Relaxed structures from a DFT study of Mg on C's site next to O on C's site in C (Fd-3m)

They can include metastable forms, forms that only their symmetry keeps from distorting, and reference structures, such as a clean host or a free molecule. Many lattices were held, and may come from another functional. Learned potentials proposed many of the starting structures, and made any amorphous part.

A supercell with the defect (94 C, 1 Mg and 1 O atoms, charge -1, net moment 1 μB), relaxed in HSE06:
96
Lattice="-7.1196 3.5598 3.5598 -7.1196 -5.3397 1.7799 0 1.7799 8.8994" pbc="T T T"
C -4.003 -2.219 1.337
C -2.206 -0.469 1.298
C -6.671 -4.891 2.226
C -4.897 -3.104 2.238
C -3.123 -1.328 2.216
C -1.353 0.447 2.209
C -5.059 0.295 2.368
C -7.57 -4.009 3.116
C -5.788 -2.233 3.123
C -4.031 -0.459 3.125
C -7.552 -0.434 3.122
C -5.801 1.315 3.14
C -2.212 1.365 3.125
C -6.677 -3.123 4.013
C -4.89 -1.35 4.017
C -8.43 -1.305 4.005
C -6.691 0.456 4.03
C -3.121 0.456 3.994
C -8.424 2.201 4.005
C -4.891 2.23 4.004
C -10.123 -2.974 4.123
C -11.095 -2.186 4.927
C -7.555 -2.221 4.9
C -4.004 -2.213 4.887
C -9.34 -0.432 4.905
C -5.782 -0.448 4.889
C -2.225 -0.436 4.882
C -7.564 1.321 4.903
C -4.003 1.339 4.888
C -5.782 3.114 4.893
C -8.432 -3.121 5.807
C -10.241 -1.303 5.818
C -6.678 -1.325 5.784
C -3.111 -1.332 5.771
C -4.895 0.431 5.766
C -1.328 0.447 5.778
C -8.466 0.454 5.795
C -6.681 2.219 5.778
C -3.116 2.226 5.788
C -3.995 -0.458 6.649
C -5.786 1.304 6.646
C -7.541 -4.005 6.689
C -9.343 -2.22 6.686
C -5.782 -2.197 6.668
C -11.124 -0.429 6.694
C -7.577 -0.442 6.677
C -9.357 1.34 6.674
C -2.216 1.331 6.662
C -7.587 3.117 6.652
C -3.115 0.408 7.526
C -4.902 2.175 7.541
C -6.691 -3.058 7.567
C -12.018 -1.336 7.572
C -8.473 -1.325 7.574
C -4.892 -1.321 7.562
C -6.686 0.435 7.561
C -10.248 0.455 7.573
C -8.47 2.223 7.558
C -6.684 3.977 7.558
C -5.933 2.913 8.305
C -7.567 -2.201 8.442
C -3.976 1.281 8.41
C -11.139 -2.231 8.464
C -12.897 -0.454 8.464
C -9.371 -0.443 8.466
C -5.786 -0.442 8.456
C -7.596 1.306 8.452
C -2.974 2.059 9.175
C -8.43 -3.104 9.312
C -6.682 -1.328 9.348
C -8.476 0.43 9.349
C -4.897 0.437 9.345
C -12.007 0.49 9.322
C -6.7 2.18 9.341
C -10.263 -1.345 9.369
Mg -4.128 3.142 10.102
C -9.325 -2.26 10.21
C -7.59 -0.467 10.242
C -11.104 -0.306 10.221
C -9.326 1.357 10.232
C -7.548 3.12 10.22
C -5.782 -2.2 10.252
C -5.823 1.287 10.263
C -8.469 -1.348 11.129
O -12.081 -0.896 11.065
C -6.71 0.408 11.123
C -10.203 0.498 11.138
C -8.436 2.235 11.122
C -6.645 4.008 11.105
C -9.317 -0.412 12.043
C -12.914 -0.296 12.038
C -11.11 1.37 12.024
C -9.328 3.112 12.005
C -7.544 4.9 12
C -12 0.5 12.939
C -10.225 2.24 12.91

A supercell with the defect (94 C, 1 Mg and 1 O atoms, charge -1, net moment 1 μB), relaxed in PBEsol:
96
Lattice="-7.1196 3.5598 3.5598 -7.1196 -5.3397 1.7799 0 1.7799 8.8994" pbc="T T T"
C -4.003 -2.218 1.337
C -2.205 -0.469 1.3
C -6.672 -4.891 2.227
C -4.897 -3.104 2.239
C -3.122 -1.327 2.216
C -1.352 0.447 2.21
C -5.062 0.293 2.372
C -7.57 -4.009 3.116
C -5.788 -2.233 3.123
C -4.029 -0.457 3.124
C -7.552 -0.434 3.122
C -5.8 1.317 3.14
C -2.212 1.363 3.124
C -6.677 -3.123 4.014
C -8.431 -1.305 4.006
C -4.89 -1.35 4.017
C -6.691 0.456 4.031
C -3.121 0.456 3.994
C -8.423 2.201 4.005
C -4.891 2.23 4.004
C -10.123 -2.976 4.123
C -11.096 -2.189 4.925
C -7.556 -2.222 4.9
C -4.004 -2.212 4.886
C -9.34 -0.433 4.905
C -5.781 -0.448 4.889
C -2.224 -0.436 4.882
C -7.564 1.321 4.904
C -4.003 1.339 4.888
C -5.782 3.114 4.894
C -8.432 -3.121 5.807
C -10.241 -1.304 5.818
C -6.679 -1.325 5.784
C -3.111 -1.332 5.77
C -4.894 0.431 5.766
C -1.327 0.447 5.778
C -8.467 0.454 5.796
C -6.68 2.219 5.778
C -3.116 2.225 5.788
C -3.995 -0.459 6.648
C -5.786 1.305 6.647
C -7.54 -4.005 6.69
C -9.344 -2.22 6.685
C -5.782 -2.197 6.668
C -11.124 -0.429 6.694
C -7.577 -0.442 6.677
C -9.357 1.34 6.674
C -2.216 1.331 6.662
C -7.585 3.116 6.653
C -3.115 0.407 7.526
C -4.901 2.177 7.544
C -6.693 -3.057 7.567
C -12.018 -1.336 7.572
C -8.474 -1.324 7.574
C -4.892 -1.321 7.562
C -6.686 0.435 7.561
C -10.248 0.455 7.573
C -8.47 2.223 7.559
C -6.681 3.976 7.561
C -5.927 2.916 8.31
C -7.568 -2.199 8.441
C -3.977 1.282 8.411
C -11.138 -2.231 8.464
C -12.897 -0.454 8.464
C -9.371 -0.443 8.465
C -5.786 -0.442 8.456
C -7.596 1.306 8.452
C -2.97 2.055 9.171
C -8.43 -3.104 9.312
C -6.683 -1.327 9.348
C -8.476 0.431 9.349
C -4.898 0.437 9.345
C -12.007 0.491 9.32
C -6.697 2.183 9.341
C -10.263 -1.344 9.369
Mg -4.133 3.139 10.096
C -9.326 -2.259 10.211
C -7.591 -0.467 10.242
C -11.099 -0.304 10.215
C -9.325 1.358 10.232
C -7.547 3.121 10.221
C -5.782 -2.2 10.253
C -5.822 1.287 10.262
C -8.47 -1.348 11.129
O -12.09 -0.899 11.058
C -6.71 0.408 11.124
C -10.204 0.497 11.138
C -8.435 2.235 11.122
C -6.645 4.009 11.105
C -9.319 -0.415 12.043
C -12.919 -0.294 12.043
C -11.111 1.369 12.024
C -9.328 3.112 12.005
C -7.544 4.9 12
C -12 0.499 12.939
C -10.225 2.24 12.911

A supercell with the defect (94 C, 1 Mg and 1 O atoms, charge -1, net moment 1 μB), relaxed in RPBE:
96
Lattice="-7.1196 3.5598 3.5598 -7.1196 -5.3397 1.7799 0 1.7799 8.8994" pbc="T T T"
C -4.003 -2.218 1.337
C -2.206 -0.469 1.3
C -6.672 -4.891 2.227
C -4.897 -3.104 2.238
C -3.122 -1.327 2.216
C -1.353 0.447 2.21
C -5.06 0.294 2.371
C -7.57 -4.009 3.117
C -5.788 -2.233 3.123
C -4.029 -0.457 3.124
C -7.552 -0.434 3.122
C -5.8 1.317 3.139
C -2.213 1.364 3.124
C -6.677 -3.123 4.013
C -8.431 -1.305 4.006
C -4.89 -1.35 4.017
C -6.691 0.456 4.03
C -3.121 0.456 3.994
C -8.424 2.201 4.005
C -4.891 2.23 4.004
C -10.125 -2.978 4.121
C -11.096 -2.189 4.925
C -7.556 -2.221 4.9
C -4.004 -2.212 4.886
C -9.34 -0.433 4.905
C -5.781 -0.448 4.889
C -2.224 -0.436 4.882
C -7.564 1.321 4.904
C -4.003 1.339 4.888
C -5.782 3.114 4.894
C -8.432 -3.121 5.806
C -10.241 -1.304 5.818
C -6.679 -1.325 5.784
C -3.111 -1.332 5.77
C -4.894 0.432 5.766
C -1.327 0.447 5.778
C -8.466 0.454 5.796
C -6.68 2.219 5.778
C -3.116 2.226 5.788
C -3.995 -0.458 6.649
C -5.785 1.305 6.647
C -7.541 -4.005 6.689
C -9.344 -2.22 6.685
C -5.782 -2.197 6.668
C -11.124 -0.429 6.694
C -7.576 -0.442 6.677
C -9.357 1.34 6.674
C -2.216 1.331 6.662
C -7.586 3.116 6.653
C -3.115 0.407 7.526
C -4.901 2.178 7.544
C -6.693 -3.058 7.567
C -12.018 -1.336 7.572
C -8.474 -1.324 7.574
C -4.892 -1.321 7.562
C -6.686 0.435 7.561
C -10.248 0.455 7.573
C -8.47 2.223 7.559
C -6.682 3.977 7.559
C -5.929 2.916 8.308
C -7.568 -2.199 8.442
C -3.976 1.283 8.412
C -11.138 -2.231 8.464
C -12.897 -0.454 8.464
C -9.37 -0.443 8.465
C -5.786 -0.442 8.456
C -7.595 1.306 8.452
C -2.971 2.057 9.174
C -8.43 -3.104 9.313
C -6.683 -1.327 9.348
C -8.476 0.431 9.349
C -4.897 0.438 9.345
C -12.007 0.49 9.32
C -6.697 2.183 9.341
C -10.262 -1.344 9.369
Mg -4.13 3.137 10.098
C -9.326 -2.259 10.212
C -7.591 -0.467 10.243
C -11.097 -0.304 10.213
C -9.325 1.357 10.232
C -7.547 3.121 10.221
C -5.782 -2.2 10.253
C -5.821 1.288 10.263
C -8.47 -1.348 11.129
O -12.092 -0.906 11.057
C -6.71 0.408 11.124
C -10.204 0.496 11.138
C -8.435 2.235 11.122
C -6.646 4.009 11.106
C -9.319 -0.415 12.043
C -12.921 -0.295 12.045
C -11.111 1.369 12.024
C -9.328 3.112 12.005
C -7.544 4.9 12.001
C -12 0.498 12.939
C -10.225 2.24 12.911

A supercell with the defect (94 C, 1 Mg and 1 O atoms, charge -1, net moment 1 μB), relaxed in r2SCAN:
96
Lattice="-7.1196 3.5598 3.5598 -7.1196 -5.3397 1.7799 0 1.7799 8.8994" pbc="T T T"
C -4.003 -2.219 1.337
C -2.207 -0.468 1.297
C -6.671 -4.891 2.226
C -4.897 -3.105 2.239
C -3.123 -1.328 2.216
C -1.352 0.447 2.209
C -5.056 0.297 2.366
C -7.57 -4.01 3.116
C -5.788 -2.233 3.123
C -4.032 -0.457 3.123
C -7.553 -0.435 3.122
C -5.799 1.314 3.138
C -2.213 1.366 3.123
C -6.676 -3.123 4.013
C -8.431 -1.306 4.005
C -4.889 -1.35 4.017
C -6.691 0.456 4.03
C -3.122 0.457 3.994
C -8.424 2.201 4.005
C -4.89 2.229 4.004
C -10.127 -2.978 4.119
C -11.094 -2.189 4.924
C -7.555 -2.221 4.901
C -4.004 -2.213 4.886
C -9.34 -0.433 4.905
C -5.781 -0.448 4.89
C -2.225 -0.436 4.882
C -7.564 1.321 4.902
C -4.003 1.339 4.888
C -5.782 3.113 4.893
C -8.432 -3.121 5.806
C -10.241 -1.304 5.818
C -6.678 -1.325 5.785
C -3.112 -1.332 5.771
C -4.895 0.432 5.767
C -1.328 0.447 5.778
C -8.466 0.454 5.795
C -6.681 2.219 5.777
C -3.116 2.225 5.788
C -3.995 -0.457 6.649
C -5.785 1.305 6.647
C -7.541 -4.005 6.689
C -9.343 -2.22 6.686
C -5.782 -2.197 6.669
C -11.123 -0.43 6.694
C -7.576 -0.442 6.677
C -9.357 1.34 6.674
C -2.216 1.331 6.661
C -7.587 3.117 6.652
C -3.116 0.408 7.527
C -4.902 2.177 7.543
C -6.692 -3.058 7.569
C -12.018 -1.336 7.572
C -8.473 -1.325 7.574
C -4.892 -1.32 7.562
C -6.687 0.435 7.561
C -10.248 0.455 7.573
C -8.471 2.223 7.558
C -6.683 3.976 7.559
C -5.931 2.914 8.306
C -7.567 -2.201 8.442
C -3.974 1.284 8.413
C -11.139 -2.231 8.464
C -12.896 -0.455 8.464
C -9.37 -0.443 8.465
C -5.785 -0.442 8.456
C -7.596 1.306 8.453
C -2.975 2.061 9.178
C -8.43 -3.104 9.313
C -6.682 -1.327 9.349
C -8.476 0.431 9.349
C -4.897 0.437 9.346
C -12.006 0.49 9.321
C -6.698 2.183 9.34
C -10.263 -1.345 9.369
Mg -4.132 3.143 10.097
C -9.327 -2.262 10.213
C -7.59 -0.466 10.243
C -11.1 -0.304 10.216
C -9.325 1.357 10.232
C -7.547 3.121 10.22
C -5.781 -2.201 10.253
C -5.82 1.289 10.264
C -8.469 -1.348 11.129
O -12.083 -0.9 11.065
C -6.709 0.409 11.123
C -10.204 0.497 11.137
C -8.436 2.234 11.122
C -6.646 4.008 11.106
C -9.32 -0.415 12.045
C -12.917 -0.294 12.042
C -11.111 1.369 12.024
C -9.328 3.112 12.005
C -7.544 4.9 12
C -12.001 0.499 12.939
C -10.226 2.24 12.91
